Relaxed point defects in Rh2As (Pnma)

Each is one defect in a periodic cell, named by the atoms that it adds and removes. Nearby atoms may have rearranged, and its site needn't be the most stable one. Unless it was free, the lattice is the bulk crystal's, which may come from another functional.

One interstitial Rh atom (As24Rh49), relaxed in r2SCAN with the lattice free:
73
Lattice="5.9074 0 7.3904 0.2525 0 -14.9836 0 11.7862 0" pbc="T T T"
Rh 0.505 0.962 -13.721
Rh 0.505 4.907 -13.721
Rh 0.412 8.827 -13.646
As 1.781 2.934 -12.174
As 1.733 6.642 -12.172
As 1.733 11.013 -12.172
Rh 1.058 1.049 -10.669
Rh 1.058 4.82 -10.669
Rh 0.86 8.827 -10.341
Rh 3.139 2.934 -10.091
Rh 3.094 6.814 -10.127
Rh 3.094 10.841 -10.127
As 1.6 0.972 -8.375
As 1.6 4.897 -8.375
Rh 3.908 8.827 -8.214
Rh 4.012 0.961 -8.069
Rh 4.012 4.908 -8.069
As 1.44 8.827 -8.112
Rh 2.295 2.934 -7.075
Rh 2.308 6.852 -7.012
Rh 2.308 10.803 -7.012
As 4.694 2.934 -6.731
As 4.718 6.874 -6.743
As 4.718 10.781 -6.743
Rh 0.456 0.983 -6.188
Rh 0.456 4.886 -6.188
Rh 0.9 8.827 -5.713
Rh 3.603 8.827 -5.42
Rh 3.232 1.017 -5.044
Rh 3.232 4.852 -5.044
As 1.647 2.934 -4.701
As 1.651 6.751 -4.646
As 1.651 10.904 -4.646
Rh 5.279 2.934 -4.452
Rh 5.299 6.814 -4.399
Rh 5.299 10.84 -4.399
Rh 0.934 1.01 -3.155
Rh 0.934 4.859 -3.155
As 4.433 8.827 -3.221
As 4.567 1.008 -2.97
As 4.567 4.86 -2.97
Rh 0.91 8.827 -2.996
Rh 3.008 2.934 -2.654
Rh 2.986 6.797 -2.67
Rh 2.986 10.858 -2.67
Rh 5.774 2.934 -1.36
Rh 5.741 6.785 -1.31
Rh 5.741 10.869 -1.31
Rh 3.698 8.827 -1.026
As 1.421 0.964 -0.856
As 1.421 4.904 -0.856
Rh 3.815 1.046 -0.66
Rh 3.815 4.823 -0.66
As 1.348 8.827 -0.727
Rh 2.125 2.934 0.474
Rh 2.198 6.885 0.483
Rh 2.198 10.77 0.483
As 4.545 2.934 0.772
As 4.584 6.521 0.813
As 4.584 11.134 0.813
Rh 4.314 8.827 1.347
Rh 3.184 0.99 2.472
Rh 3.184 4.878 2.472
Rh 2.469 8.827 2.909
Rh 5.176 2.934 3.047
Rh 5.18 6.89 3.132
Rh 5.18 10.765 3.132
As 4.398 8.827 4.512
As 4.45 0.99 4.574
As 4.45 4.879 4.574
Rh 5.632 2.934 6.114
Rh 5.677 6.841 6.138
Rh 5.676 10.814 6.138
